Relaxed structures from a DFT study of the reaction O-H* + Hf(OtBu)4 → O-Hf(OtBu)3* + tBuOH (first ligand exchange) on hydroxylated α-Al2O3(0001), with 15.3 bridging OH per nm²

They can include metastable forms and reference structures, such as a clean host or a free molecule. Learned potentials proposed many of the starting structures, and made any amorphous part.

A slab (Al49H21O84), relaxed in r2SCAN+rVV10 with the first 35 atoms held:
154
Lattice="12.5758 0 0 -6.2879 10.891 0 0 0 30" pbc="T T F"
Al 0.001 0 6
Al 8.085 1.556 6
Al 3.594 3.112 6
Al -0.897 4.668 6
Al 7.187 6.224 6
Al 2.696 7.78 6
Al -1.796 9.335 6
O 11.002 0.59 6.137
O 1.299 1.069 6.137
O 3.871 1.453 6.137
O 6.511 2.146 6.137
O 9.383 2.625 6.137
O -0.621 3.009 6.137
O 2.019 3.702 6.137
O 4.892 4.181 6.137
O 7.464 4.565 6.137
O -2.472 5.258 6.137
O 0.401 5.737 6.137
O 2.972 6.121 6.137
O 5.612 6.814 6.137
O -4.091 7.293 6.137
O -1.519 7.677 6.137
O 1.121 8.369 6.137
O 3.994 8.848 6.137
O 6.565 9.233 6.137
O -3.37 9.925 6.137
O -0.498 10.404 6.137
O 2.074 10.789 6.137
Al 5.391 1.038 7.002
Al 0.899 2.594 7.002
Al 8.984 4.149 7.002
Al 4.492 5.705 7.002
Al 0.001 7.261 7.002
Al -4.491 8.817 7.002
Al 3.594 10.373 7.002
Al 2.696 0.519 7.28
Al 10.78 2.075 7.281
Al 6.289 3.631 7.28
Al 1.798 5.187 7.28
Al -2.694 6.743 7.281
Al 5.39 8.298 7.28
Al 0.899 9.854 7.28
O 4.276 0.065 8.28
O 6.789 0.559 8.278
O 9.598 0.933 8.278
O -0.216 1.621 8.28
O 2.297 2.115 8.278
O 5.106 2.489 8.278
O 7.868 3.177 8.28
O 10.382 3.671 8.278
O 0.615 4.045 8.278
O 3.377 4.733 8.28
O 5.89 5.227 8.278
O 8.7 5.6 8.279
O -1.114 6.289 8.28
O 1.399 6.783 8.278
O 4.208 7.156 8.279
O 6.97 7.845 8.28
O -3.092 8.339 8.278
O -0.283 8.712 8.279
O 2.479 9.4 8.28
O 4.992 9.894 8.278
O -4.775 10.268 8.278
Al 8.086 1.555 9.15
Al 3.595 3.111 9.15
Al -0.896 4.667 9.151
Al 7.188 6.222 9.151
Al 2.696 7.778 9.151
Al -1.795 9.334 9.151
Al -6.287 10.89 9.15
Al 5.388 1.038 9.611
Al 0.896 2.594 9.611
Al 8.981 4.151 9.611
Al 4.489 5.706 9.61
Al -0.002 7.262 9.611
Al -4.493 8.818 9.611
Al 3.591 10.374 9.611
O 8.36 0.121 10.463
O 11.186 0.478 10.467
O 1.112 0.965 10.466
O 3.869 1.677 10.463
O 6.694 2.034 10.467
O 9.197 2.521 10.466
O -0.622 3.233 10.463
O 2.203 3.59 10.468
O 4.705 4.077 10.465
O 7.462 4.789 10.463
O -2.288 5.146 10.468
O 0.214 5.632 10.466
O 2.971 6.345 10.463
O 5.797 6.702 10.467
O 8.298 7.188 10.466
O -1.521 7.9 10.463
O 1.305 8.257 10.467
O 3.807 8.744 10.466
O 6.564 9.456 10.463
O -3.187 9.813 10.468
O -0.684 10.3 10.466
Al 2.696 0.518 11.386
Al 10.781 2.074 11.386
Al 6.289 3.63 11.385
Al 1.798 5.185 11.386
Al -2.693 6.741 11.386
Al 5.391 8.297 11.386
Al 0.9 9.853 11.387
Al 12.554 0.021 11.722
Al 8.063 1.577 11.722
Al 3.571 3.132 11.722
Al -0.92 4.688 11.722
Al 7.165 6.244 11.722
Al 2.673 7.8 11.721
Al -1.819 9.356 11.722
O 6.938 0.443 12.609
H 4.823 0.6 12.648
O 9.604 1.099 12.567
O -0.423 1.542 12.628
O 2.447 1.999 12.61
H 0.33 2.157 12.649
O 5.113 2.655 12.567
O 7.662 3.097 12.628
O -2.044 3.555 12.609
H 8.415 3.712 12.648
O 0.621 4.211 12.567
O 3.17 4.654 12.628
O 6.04 5.111 12.609
H 3.923 5.269 12.649
O 8.706 5.767 12.567
O -1.321 6.209 12.628
O 1.549 6.667 12.609
H -0.568 6.824 12.649
O 4.214 7.323 12.567
O 6.764 7.765 12.628
O -2.943 8.222 12.61
H 7.517 8.38 12.649
O -0.277 8.878 12.567
O 2.272 9.321 12.628
O 5.142 9.778 12.61
H 3.024 9.936 12.649
O -4.768 10.435 12.568
O -2.219 10.877 12.628
H 7.333 0.159 13.437
H 2.847 1.712 13.434
H -1.646 3.268 13.435
H 6.438 4.824 13.435
H 1.946 6.381 13.435
H -2.547 7.936 13.436
H 5.541 9.491 13.434
H 9.772 1.357 13.472
H 5.282 2.913 13.472
H 0.789 4.472 13.472
H 8.875 6.024 13.472
H 4.382 7.583 13.472
H -0.11 9.137 13.473
H -4.602 10.697 13.472

A slab (Al49C16H57HfO88), relaxed in r2SCAN+rVV10 with the first 35 atoms held:
211
Lattice="12.5758 0 0 -6.2879 10.891 0 0 0 30" pbc="T T F"
Al 0.001 0 6
Al 8.085 1.556 6
Al 3.594 3.112 6
Al -0.897 4.668 6
Al 7.187 6.224 6
Al 2.696 7.78 6
Al -1.796 9.335 6
O 11.002 0.59 6.137
O 1.299 1.069 6.137
O 3.871 1.453 6.137
O 6.511 2.146 6.137
O 9.383 2.625 6.137
O -0.621 3.009 6.137
O 2.019 3.702 6.137
O 4.892 4.181 6.137
O 7.464 4.565 6.137
O -2.472 5.258 6.137
O 0.401 5.737 6.137
O 2.972 6.121 6.137
O 5.612 6.814 6.137
O -4.091 7.293 6.137
O -1.519 7.677 6.137
O 1.121 8.369 6.137
O 3.994 8.848 6.137
O 6.565 9.233 6.137
O -3.37 9.925 6.137
O -0.498 10.404 6.137
O 2.074 10.789 6.137
Al 5.391 1.038 7.002
Al 0.899 2.594 7.002
Al 8.984 4.149 7.002
Al 4.492 5.705 7.002
Al 0.001 7.261 7.002
Al -4.491 8.817 7.002
Al 3.594 10.373 7.002
Al 2.696 0.519 7.283
Al 10.78 2.074 7.281
Al 6.29 3.631 7.28
Al 1.798 5.187 7.28
Al -2.696 6.743 7.279
Al 5.391 8.298 7.283
Al 0.9 9.854 7.279
O 4.275 0.068 8.28
O 6.79 0.556 8.273
O 9.601 0.929 8.275
O -0.213 1.621 8.282
O 2.298 2.124 8.291
O 5.108 2.491 8.281
O 7.87 3.175 8.277
O 10.382 3.669 8.271
O 0.62 4.044 8.285
O 3.375 4.731 8.285
O 5.887 5.224 8.281
O 8.697 5.599 8.276
O -1.118 6.29 8.271
O 1.402 6.781 8.278
O 4.204 7.153 8.283
O 6.97 7.845 8.28
O -3.094 8.34 8.276
O -0.285 8.713 8.275
O 2.482 9.398 8.278
O 4.994 9.892 8.28
O -4.774 10.271 8.28
Al 8.089 1.55 9.145
Al -0.906 4.667 9.141
Al 0.003 0 9.155
Al 3.603 3.114 9.153
Al 7.188 6.222 9.155
Al 2.694 7.781 9.155
Al -1.798 9.336 9.15
Al 5.392 1.035 9.611
Al 0.902 2.598 9.62
Al 8.974 4.144 9.61
Al 4.494 5.707 9.613
Al -0.009 7.272 9.599
Al -4.493 8.816 9.614
Al 3.598 10.365 9.612
O 0.19 5.631 10.429
O 8.367 0.111 10.456
O 11.191 0.473 10.468
O 1.119 0.971 10.475
O 3.863 1.676 10.458
O 6.701 2.027 10.452
O 9.205 2.511 10.454
O -0.62 3.23 10.462
O 2.217 3.611 10.523
O 4.691 4.081 10.486
O 7.457 4.785 10.46
O -2.295 5.136 10.46
O 2.975 6.316 10.486
O 5.798 6.705 10.463
O 8.299 7.184 10.462
O -1.525 7.902 10.455
O 1.313 8.253 10.452
O 3.811 8.731 10.471
O 6.568 9.46 10.468
O -3.187 9.815 10.468
O -0.682 10.296 10.459
Al 1.727 5.212 11.347
Al 2.699 0.515 11.395
Al 10.781 2.068 11.385
Al 6.298 3.615 11.401
Al -2.698 6.738 11.379
Al 5.401 8.294 11.396
Al 0.906 9.843 11.38
Al 12.558 0.021 11.73
Al 8.071 1.563 11.709
Al 3.61 3.1 11.725
Al -0.922 4.673 11.713
Al 7.165 6.228 11.731
Al 2.684 7.784 11.738
Al -1.814 9.357 11.72
O 1.556 6.641 12.54
O 6.945 0.43 12.588
O 9.609 1.093 12.565
O -0.421 1.549 12.62
O 2.469 2.019 12.638
H 0.32 2.179 12.647
O 5.143 2.63 12.551
O 7.687 3.094 12.588
O -2.04 3.551 12.612
H 8.435 3.714 12.607
O 0.637 4.243 12.567
O 6.017 5.111 12.57
O 8.715 5.765 12.561
O -1.311 6.217 12.583
H -0.561 6.837 12.558
O 4.229 7.314 12.577
O 6.776 7.761 12.621
O -2.945 8.226 12.602
H 7.536 8.367 12.644
O -0.272 8.873 12.555
O 2.273 9.306 12.63
O 5.145 9.778 12.614
O -4.761 10.447 12.574
O -2.212 10.881 12.621
H 4.824 0.615 12.651
H 4.089 5.236 12.652
H 3.023 9.925 12.659
O 3.336 4.628 12.874
H 7.301 0.156 13.436
H -1.644 3.266 13.44
H -2.58 7.949 13.446
H 9.767 1.353 13.472
H 2.855 1.715 13.465
H 5.273 2.923 13.477
H 0.756 4.588 13.473
H 6.122 4.839 13.493
H 8.854 5.987 13.482
H 1.543 6.411 13.49
H 4.364 7.545 13.497
H -0.102 9.11 13.466
H 5.507 9.507 13.461
H -4.588 10.66 13.491
H 7.145 1.998 14.582
H -0.596 7.268 14.584
H 7.9 4.223 14.701
H -1.254 5.02 14.706
H 0.955 1.425 14.75
O 1.418 5.454 14.923
H 5.897 7.679 14.896
O 5.227 3.82 14.968
Hf 3.325 4.617 15.036
H 3.277 8.566 14.998
H 3.502 0.645 15.171
C -0.074 7.255 15.54
H 0.777 7.934 15.485
H 5.875 1.334 15.625
C 6.716 2.025 15.584
C 7.462 4.388 15.686
C -0.798 4.883 15.689
C 0.891 1.374 15.838
H -0.469 3.85 15.799
H 7.145 5.427 15.77
C 0.39 5.83 15.848
O 2.617 3.04 15.918
C 6.267 3.454 15.884
O 4.005 6.206 15.927
C 5.811 7.795 15.98
H 0.64 0.351 16.132
H 0.069 2.019 16.148
C 3.425 8.536 16.081
C 3.27 0.744 16.236
H 6.06 8.827 16.243
H 7.471 1.702 16.307
H -0.758 7.61 16.315
H 8.23 4.196 16.439
H -1.558 5.088 16.448
H 6.56 7.149 16.439
H 3.786 9.516 16.404
C 2.204 1.81 16.488
C 4.412 7.442 16.49
H 2.455 8.365 16.546
H -3.363 10.664 16.598
H 4.192 0.992 16.76
C 5.747 3.571 17.314
C 0.933 5.754 17.271
H 1.758 6.453 17.397
H 4.886 2.919 17.46
H 5.434 4.597 17.515
H 1.302 4.749 17.481
C 2.006 1.993 17.991
H 6.52 3.294 18.034
H 0.155 5.998 17.999
C 4.451 7.325 18.013
H 1.21 2.713 18.188
H 5.166 6.562 18.321
H 3.471 7.061 18.411
H 1.729 1.045 18.457
H 2.923 2.353 18.46
H 4.756 8.276 18.457

A slab (Al49C16H57HfO88), relaxed in r2SCAN+rVV10 with the first 35 atoms held:
211
Lattice="12.5758 0 0 -6.2879 10.891 0 0 0 30" pbc="T T F"
Al 0.001 0 6
Al 8.085 1.556 6
Al 3.594 3.112 6
Al -0.897 4.668 6
Al 7.187 6.224 6
Al 2.696 7.78 6
Al -1.796 9.335 6
O 11.002 0.59 6.137
O 1.299 1.069 6.137
O 3.871 1.453 6.137
O 6.511 2.146 6.137
O 9.383 2.625 6.137
O -0.621 3.009 6.137
O 2.019 3.702 6.137
O 4.892 4.181 6.137
O 7.464 4.565 6.137
O -2.472 5.258 6.137
O 0.401 5.737 6.137
O 2.972 6.121 6.137
O 5.612 6.814 6.137
O -4.091 7.293 6.137
O -1.519 7.677 6.137
O 1.121 8.369 6.137
O 3.994 8.848 6.137
O 6.565 9.233 6.137
O -3.37 9.925 6.137
O -0.498 10.404 6.137
O 2.074 10.789 6.137
Al 5.391 1.038 7.002
Al 0.899 2.594 7.002
Al 8.984 4.149 7.002
Al 4.492 5.705 7.002
Al 0.001 7.261 7.002
Al -4.491 8.817 7.002
Al 3.594 10.373 7.002
Al 2.696 0.519 7.283
Al 10.78 2.073 7.28
Al 6.29 3.631 7.281
Al 1.798 5.187 7.281
Al -2.696 6.743 7.278
Al 5.391 8.298 7.283
Al 0.9 9.854 7.278
O 4.275 0.069 8.28
O 6.79 0.556 8.273
O 9.601 0.929 8.275
O -0.213 1.621 8.281
O 2.298 2.124 8.293
O 5.108 2.491 8.282
O 7.869 3.174 8.276
O 10.382 3.668 8.27
O 0.62 4.043 8.285
O 3.375 4.731 8.286
O 5.887 5.224 8.281
O 8.697 5.599 8.275
O -1.118 6.291 8.27
O 1.402 6.781 8.278
O 4.204 7.153 8.284
O 6.97 7.846 8.279
O -3.093 8.341 8.276
O -0.284 8.713 8.275
O 2.482 9.398 8.278
O 4.994 9.892 8.281
O -4.774 10.271 8.28
Al 8.089 1.549 9.144
Al -0.908 4.667 9.139
Al 0.004 0.001 9.155
Al 3.604 3.114 9.158
Al 7.188 6.222 9.154
Al 2.694 7.78 9.155
Al -1.799 9.336 9.15
Al 5.391 1.035 9.612
Al 0.902 2.599 9.62
Al 8.973 4.143 9.609
Al 4.494 5.707 9.615
Al -0.01 7.272 9.597
Al -4.493 8.817 9.613
Al 3.598 10.365 9.612
O 0.189 5.632 10.426
O 8.366 0.109 10.456
O 11.191 0.473 10.47
O 1.118 0.972 10.473
O 3.866 1.678 10.463
O 6.7 2.026 10.454
O 9.206 2.508 10.452
O -0.621 3.228 10.46
O 2.219 3.612 10.525
O 4.689 4.082 10.49
O 7.457 4.785 10.456
O -2.295 5.135 10.455
O 2.975 6.314 10.489
O 5.799 6.708 10.46
O 8.299 7.185 10.461
O -1.525 7.903 10.453
O 1.313 8.25 10.454
O 3.811 8.73 10.472
O 6.568 9.459 10.467
O -3.186 9.816 10.467
O -0.682 10.296 10.46
Al 1.722 5.21 11.343
Al 2.698 0.518 11.392
Al 10.781 2.066 11.386
Al 6.3 3.618 11.401
Al -2.698 6.739 11.376
Al 5.402 8.293 11.395
Al 0.906 9.84 11.379
Al 12.559 0.02 11.731
Al 8.07 1.559 11.707
Al 3.609 3.108 11.737
Al -0.924 4.67 11.709
Al 7.166 6.229 11.731
Al 2.685 7.78 11.739
Al -1.816 9.358 11.721
O 1.557 6.636 12.545
H -0.56 6.834 12.546
O 6.948 0.427 12.593
O 9.609 1.09 12.564
O -0.419 1.546 12.632
O 2.468 2.019 12.635
O 5.145 2.635 12.565
O 7.69 3.09 12.581
O -2.043 3.55 12.606
H 8.437 3.71 12.589
O 0.635 4.239 12.558
O 6.021 5.111 12.559
O 8.718 5.764 12.553
O -1.31 6.216 12.576
O 4.23 7.313 12.58
O 6.776 7.76 12.624
O -2.945 8.226 12.6
H 7.536 8.367 12.647
O -0.272 8.871 12.552
O 2.273 9.304 12.63
O 5.147 9.776 12.615
O -4.761 10.446 12.57
O -2.212 10.882 12.625
H 4.824 0.613 12.658
H 0.325 2.171 12.657
H 4.085 5.228 12.687
H 3.024 9.922 12.657
O 3.338 4.617 12.915
H 7.321 0.14 13.43
H -1.652 3.268 13.437
H -2.586 7.948 13.446
H 9.762 1.353 13.471
H 2.852 1.686 13.45
H 5.285 2.962 13.474
H 0.765 4.571 13.469
H 6.077 4.858 13.495
H 8.856 5.964 13.478
H 1.555 6.389 13.488
H 4.368 7.562 13.495
H -0.097 9.1 13.465
H 5.52 9.5 13.456
H -4.595 10.679 13.483
H -0.577 7.22 14.525
H 6.977 1.961 14.626
H 8.003 4.093 14.583
H -1.319 5.028 14.687
O 1.394 5.365 14.919
H 1.265 1.3 15.004
O 5.298 4.005 14.956
H 5.885 7.601 14.97
H 3.347 8.624 14.963
H 2.919 0.619 15.133
Hf 3.334 4.635 15.104
C -0.08 7.2 15.492
H 0.785 7.864 15.463
C 6.585 2.101 15.634
C 7.619 4.364 15.564
C -0.838 4.834 15.647
H 7.431 5.438 15.595
C 2.011 0.881 15.687
H 5.655 1.539 15.721
H -0.507 3.794 15.676
C 0.358 5.772 15.824
C 6.332 3.591 15.861
O 3.879 6.258 15.998
C 5.791 7.709 16.055
C 3.456 8.619 16.051
H -4.678 10.852 16.12
O 2.792 3.09 16.159
H 8.38 4.128 16.312
H -0.777 7.568 16.251
H 6.13 8.709 16.337
H 7.304 1.709 16.359
H -1.576 4.986 16.438
H 3.864 9.585 16.36
H 6.462 6.984 16.516
C 4.356 7.48 16.531
H 2.46 8.52 16.483
C 2.341 1.895 16.782
H 0.293 2.585 17.016
H 4.34 1.127 17.154
C 5.908 3.875 17.299
C 0.878 5.738 17.258
H 1.66 6.484 17.385
H 4.943 3.422 17.515
H 1.297 4.762 17.495
H 5.824 4.95 17.453
C 1.095 2.167 17.621
C 3.421 1.329 17.701
H 6.645 3.481 18.003
H 0.073 5.952 17.966
H 3.073 0.394 18.145
H 0.739 1.236 18.068
C 4.328 7.418 18.058
H 1.32 2.862 18.431
H 4.952 6.602 18.423
H 3.312 7.262 18.422
H 3.641 2.025 18.511
H 4.703 8.353 18.481

A slab (Al49C16H57HfO88), relaxed in r2SCAN+rVV10 with the first 35 atoms held:
211
Lattice="12.5758 0 0 -6.2879 10.891 0 0 0 30" pbc="T T F"
Al 0.001 0 6
Al 8.085 1.556 6
Al 3.594 3.112 6
Al -0.897 4.668 6
Al 7.187 6.224 6
Al 2.696 7.78 6
Al -1.796 9.335 6
O 11.002 0.59 6.137
O 1.299 1.069 6.137
O 3.871 1.453 6.137
O 6.511 2.146 6.137
O 9.383 2.625 6.137
O -0.621 3.009 6.137
O 2.019 3.702 6.137
O 4.892 4.181 6.137
O 7.464 4.565 6.137
O -2.472 5.258 6.137
O 0.401 5.737 6.137
O 2.972 6.121 6.137
O 5.612 6.814 6.137
O -4.091 7.293 6.137
O -1.519 7.677 6.137
O 1.121 8.369 6.137
O 3.994 8.848 6.137
O 6.565 9.233 6.137
O -3.37 9.925 6.137
O -0.498 10.404 6.137
O 2.074 10.789 6.137
Al 5.391 1.038 7.002
Al 0.899 2.594 7.002
Al 8.984 4.149 7.002
Al 4.492 5.705 7.002
Al 0.001 7.261 7.002
Al -4.491 8.817 7.002
Al 3.594 10.373 7.002
Al 2.695 0.519 7.283
Al 10.78 2.074 7.281
Al 6.29 3.631 7.281
Al 1.797 5.187 7.281
Al -2.696 6.743 7.278
Al 5.391 8.298 7.283
Al 0.9 9.855 7.278
O 4.275 0.069 8.278
O 6.79 0.558 8.273
O 9.601 0.93 8.276
O -0.213 1.621 8.282
O 2.298 2.124 8.292
O 5.108 2.492 8.282
O 7.869 3.174 8.278
O 10.382 3.668 8.272
O 0.62 4.043 8.286
O 3.375 4.731 8.286
O 5.886 5.224 8.28
O 8.697 5.599 8.276
O -1.118 6.29 8.271
O 1.401 6.781 8.278
O 4.203 7.153 8.284
O 6.97 7.845 8.278
O -3.093 8.34 8.275
O -0.284 8.713 8.275
O 2.482 9.399 8.278
O 4.993 9.893 8.28
O -4.774 10.271 8.279
Al 8.089 1.55 9.147
Al -0.907 4.666 9.141
Al -1.798 9.337 9.148
Al 0.004 -0.001 9.156
Al 3.603 3.115 9.155
Al 7.187 6.222 9.155
Al 2.694 7.781 9.155
Al 5.392 1.036 9.61
Al 0.901 2.598 9.62
Al 8.974 4.143 9.611
Al 4.493 5.707 9.614
Al -0.009 7.271 9.598
Al -4.493 8.816 9.612
Al 3.599 10.367 9.612
O 0.19 5.631 10.429
O 8.366 0.112 10.456
O 11.192 0.473 10.472
O 1.118 0.971 10.474
O 3.867 1.678 10.461
O 6.697 2.026 10.459
O 9.206 2.51 10.456
O -0.621 3.228 10.463
O 2.215 3.611 10.524
O 4.688 4.081 10.489
O 7.456 4.784 10.459
O -2.295 5.135 10.459
O 2.972 6.315 10.489
O 5.799 6.706 10.459
O 8.299 7.184 10.462
O -1.523 7.902 10.453
O 1.313 8.253 10.453
O 3.81 8.731 10.471
O 6.565 9.458 10.462
O -3.182 9.816 10.46
O -0.681 10.298 10.457
Al 2.7 0.517 11.389
Al 10.784 2.067 11.391
Al 6.298 3.619 11.406
Al 1.724 5.209 11.35
Al -2.697 6.739 11.377
Al 5.402 8.293 11.391
Al 0.906 9.844 11.375
Al 12.561 0.018 11.734
Al 8.071 1.563 11.711
Al 3.604 3.103 11.729
Al -0.924 4.671 11.713
Al 7.166 6.227 11.731
Al 2.683 7.784 11.737
Al -1.814 9.357 11.716
O 1.552 6.643 12.544
O -0.271 8.879 12.549
O -4.752 10.431 12.548
O 6.952 0.429 12.602
O 9.611 1.09 12.564
O -0.417 1.541 12.636
O 2.467 2.017 12.633
O 5.136 2.645 12.573
O 7.684 3.091 12.587
O -2.039 3.551 12.616
H 8.427 3.717 12.601
O 0.632 4.244 12.568
O 6.021 5.113 12.566
H 4.072 5.249 12.647
O 8.717 5.762 12.555
O -1.311 6.219 12.581
H -0.56 6.837 12.555
O 4.229 7.311 12.573
O 6.777 7.761 12.616
O -2.942 8.227 12.602
H 7.537 8.367 12.632
O 2.276 9.309 12.627
O 5.147 9.774 12.613
H 3.028 9.925 12.646
O -2.213 10.879 12.621
H 4.821 0.611 12.664
H 0.331 2.162 12.671
O 3.324 4.638 12.873
H 7.351 0.13 13.423
H -1.646 3.272 13.447
H -2.571 7.939 13.439
H 9.772 1.34 13.474
H 2.849 1.696 13.455
H 5.268 2.981 13.479
H 0.732 4.578 13.482
H 6.082 4.87 13.505
H 8.861 5.947 13.483
H 1.531 6.407 13.488
H 4.364 7.531 13.496
H -0.106 9.138 13.456
H 5.509 9.496 13.458
H -4.53 10.567 13.468
H -0.475 7.403 14.54
H 6.559 1.765 14.738
H 7.949 3.792 14.651
H -1.32 5.198 14.723
H 1.745 0.827 14.894
O 1.338 5.366 14.95
H 5.949 7.543 14.871
H 3.521 8.764 14.886
O 5.267 4.052 14.987
Hf 3.297 4.679 15.043
H 1.034 7.912 15.318
H 3.442 0.617 15.4
C 0.096 7.375 15.466
C 7.603 4.117 15.631
C -0.939 5.139 15.744
H 7.567 5.208 15.655
C 2.413 0.714 15.751
C 6.267 2.014 15.76
H 0.241 2.313 15.918
C 6.22 3.532 15.923
C 0.37 5.921 15.853
O 3.823 6.346 15.889
H 5.283 1.588 15.956
O 2.76 3.069 15.99
H -0.802 4.097 16.026
C 5.868 7.602 15.96
C 3.631 8.734 15.973
H -0.48 7.878 16.247
H 6.318 8.543 16.29
H 4.131 9.651 16.293
H -4.153 10.689 16.278
H 8.32 3.785 16.386
H -1.69 5.573 16.411
H 6.455 6.783 16.376
C 4.42 7.508 16.437
H 2.63 8.728 16.405
H 6.985 1.568 16.453
C 2.225 1.936 16.651
C 0.727 2.118 16.875
H 0.298 1.207 17.3
C 5.813 3.911 17.344
C 0.912 5.87 17.279
H 1.768 6.535 17.375
H 4.783 3.617 17.546
H 1.238 4.861 17.532
H 5.898 4.987 17.482
H 0.519 2.942 17.556
H 3.992 1.516 17.842
C 2.934 1.736 17.987
H 0.146 6.177 17.995
C 4.385 7.444 17.965
H 6.461 3.421 18.075
H 4.886 6.547 18.327
H 3.36 7.437 18.334
H 4.892 8.315 18.387
H 2.482 0.905 18.533
H 2.846 2.636 18.598

A slab (Al49C16H57HfO88), relaxed in r2SCAN+rVV10 with the first 35 atoms held:
211
Lattice="12.5758 0 0 -6.2879 10.891 0 0 0 30" pbc="T T F"
Al 0.001 0 6
Al 8.085 1.556 6
Al 3.594 3.112 6
Al -0.897 4.668 6
Al 7.187 6.224 6
Al 2.696 7.78 6
Al -1.796 9.335 6
O 11.002 0.59 6.137
O 1.299 1.069 6.137
O 3.871 1.453 6.137
O 6.511 2.146 6.137
O 9.383 2.625 6.137
O -0.621 3.009 6.137
O 2.019 3.702 6.137
O 4.892 4.181 6.137
O 7.464 4.565 6.137
O -2.472 5.258 6.137
O 0.401 5.737 6.137
O 2.972 6.121 6.137
O 5.612 6.814 6.137
O -4.091 7.293 6.137
O -1.519 7.677 6.137
O 1.121 8.369 6.137
O 3.994 8.848 6.137
O 6.565 9.233 6.137
O -3.37 9.925 6.137
O -0.498 10.404 6.137
O 2.074 10.788 6.137
Al 5.39 1.038 7.002
Al 0.899 2.594 7.002
Al 8.984 4.149 7.002
Al 4.492 5.705 7.002
Al 0.001 7.261 7.002
Al -4.49 8.817 7.002
Al 3.594 10.373 7.002
Al 2.696 0.519 7.281
Al 10.78 2.075 7.281
Al 6.289 3.631 7.281
Al 1.798 5.187 7.281
Al -2.694 6.743 7.281
Al 5.39 8.298 7.281
Al 0.899 9.854 7.281
O 4.275 0.065 8.281
O 6.789 0.559 8.278
O 9.598 0.933 8.279
O -0.216 1.622 8.28
O 2.297 2.116 8.278
O 5.106 2.489 8.278
O 7.869 3.177 8.281
O 10.382 3.67 8.278
O 0.615 4.044 8.278
O 3.377 4.733 8.28
O 5.89 5.227 8.278
O 8.699 5.6 8.279
O -1.114 6.289 8.281
O 1.399 6.783 8.278
O 4.208 7.156 8.279
O 6.971 7.845 8.281
O -3.092 8.339 8.279
O -0.283 8.712 8.279
O 2.478 9.401 8.28
O 4.992 9.894 8.278
O -4.775 10.268 8.279
Al 3.595 3.11 9.149
Al -0.897 4.666 9.149
Al 0.001 -0.001 9.15
Al 8.085 1.555 9.152
Al 7.187 6.222 9.151
Al 2.696 7.778 9.151
Al -1.794 9.334 9.152
Al 5.388 1.039 9.611
Al 0.896 2.594 9.611
Al 8.98 4.15 9.612
Al 4.489 5.706 9.612
Al -0.002 7.261 9.611
Al -4.493 8.817 9.612
Al 3.59 10.374 9.611
O 8.359 0.122 10.464
O 11.185 0.478 10.468
O 1.111 0.964 10.463
O 3.869 1.676 10.46
O 6.695 2.034 10.469
O 9.197 2.52 10.467
O -0.622 3.231 10.465
O 2.202 3.59 10.469
O 4.705 4.076 10.466
O 7.462 4.788 10.463
O -2.288 5.144 10.466
O 0.216 5.63 10.464
O 2.969 6.343 10.464
O 5.798 6.702 10.467
O 8.298 7.188 10.467
O -1.521 7.901 10.463
O 1.304 8.256 10.469
O 3.806 8.744 10.463
O 6.564 9.455 10.464
O -3.187 9.813 10.47
O -0.685 10.301 10.467
Al 2.695 0.517 11.385
Al 10.779 2.073 11.389
Al 6.291 3.629 11.389
Al 1.797 5.184 11.39
Al -2.694 6.741 11.386
Al 5.39 8.297 11.384
Al 0.899 9.854 11.387
Al 12.554 0.02 11.72
Al 8.063 1.578 11.725
Al 3.573 3.13 11.718
Al -0.918 4.683 11.717
Al 7.166 6.243 11.723
Al 2.673 7.8 11.721
Al -1.82 9.356 11.725
O 6.939 0.445 12.613
H 4.822 0.602 12.649
O 9.605 1.1 12.569
O -0.421 1.543 12.626
O 2.446 1.997 12.599
H 0.329 2.163 12.64
O 5.114 2.655 12.564
O 7.661 3.098 12.629
O -2.042 3.557 12.615
O 0.62 4.215 12.578
O 3.174 4.653 12.629
O 6.038 5.112 12.607
H 3.929 5.267 12.631
O 8.707 5.768 12.567
O -1.311 6.212 12.612
O 1.549 6.668 12.615
H -0.556 6.825 12.619
O 4.217 7.324 12.556
O 6.764 7.765 12.633
O -2.939 8.22 12.615
O -0.275 8.883 12.566
O 2.272 9.322 12.626
O 5.142 9.779 12.612
O -4.771 10.438 12.572
O -2.219 10.878 12.632
H 8.414 3.714 12.654
H 7.519 8.378 12.658
H 3.027 9.935 12.65
H 7.338 0.156 13.438
H 2.841 1.709 13.425
H -1.647 3.272 13.443
H 6.416 4.832 13.444
H 1.93 6.376 13.447
H -2.544 7.936 13.443
H 5.548 9.485 13.431
H 9.777 1.347 13.477
H 5.279 2.896 13.475
H 0.753 4.493 13.484
H 8.866 6.019 13.477
H 4.385 7.571 13.464
H -0.118 9.15 13.472
H -4.625 10.737 13.47
H -2.103 5.477 14.821
H 4.334 5.802 14.84
H -0.589 7.458 14.81
H 1.138 1.708 14.939
H 3.326 3.113 14.937
H 2.767 7.909 14.961
H 4.162 1.586 15.336
H 5.687 6.867 15.268
H 1.981 0.253 15.538
H 4.132 8.911 15.478
C 4.887 6.24 15.674
H -1.799 8.425 15.694
C 1.494 1.189 15.831
C 3.661 2.466 15.753
C -2.446 5.731 15.827
H -3.348 6.349 15.757
C -0.949 7.743 15.801
C 3.351 8.23 15.826
H 5.343 5.425 16.243
H 4.385 3.026 16.349
H -0.149 8.271 16.326
H -2.703 4.814 16.36
H 0.628 0.945 16.45
H 2.686 8.791 16.486
C 2.468 2.064 16.618
O -0.205 5.64 16.635
C -1.343 6.483 16.568
C 3.947 7.039 16.572
O 1.788 3.239 17.007
O 2.886 6.189 16.961
Hf 1.431 5.066 17.497
H 3.475 0.423 17.622
H 5.5 8.174 17.575
C 4.671 7.509 17.829
C 2.934 1.338 17.877
C -1.786 6.824 17.988
H -2.675 7.458 17.979
H 5.07 6.653 18.376
H 2.075 1.075 18.497
H 3.596 1.982 18.459
H -2.016 5.91 18.538
H -0.99 7.352 18.52
H 3.982 8.047 18.483
O 1.237 5.201 19.397
H 1.494 3.025 20.847
H 3.057 3.852 20.759
C 1.354 5.179 20.803
H 3.158 6.365 20.774
H 1.668 7.312 20.909
H -0.631 4.372 21.048
H -0.559 6.141 21.074
C 2.061 3.887 21.204
C 2.168 6.396 21.232
C -0.051 5.229 21.394
H 2.162 3.814 22.288
H 2.285 6.427 22.317
H -0.019 5.212 22.485
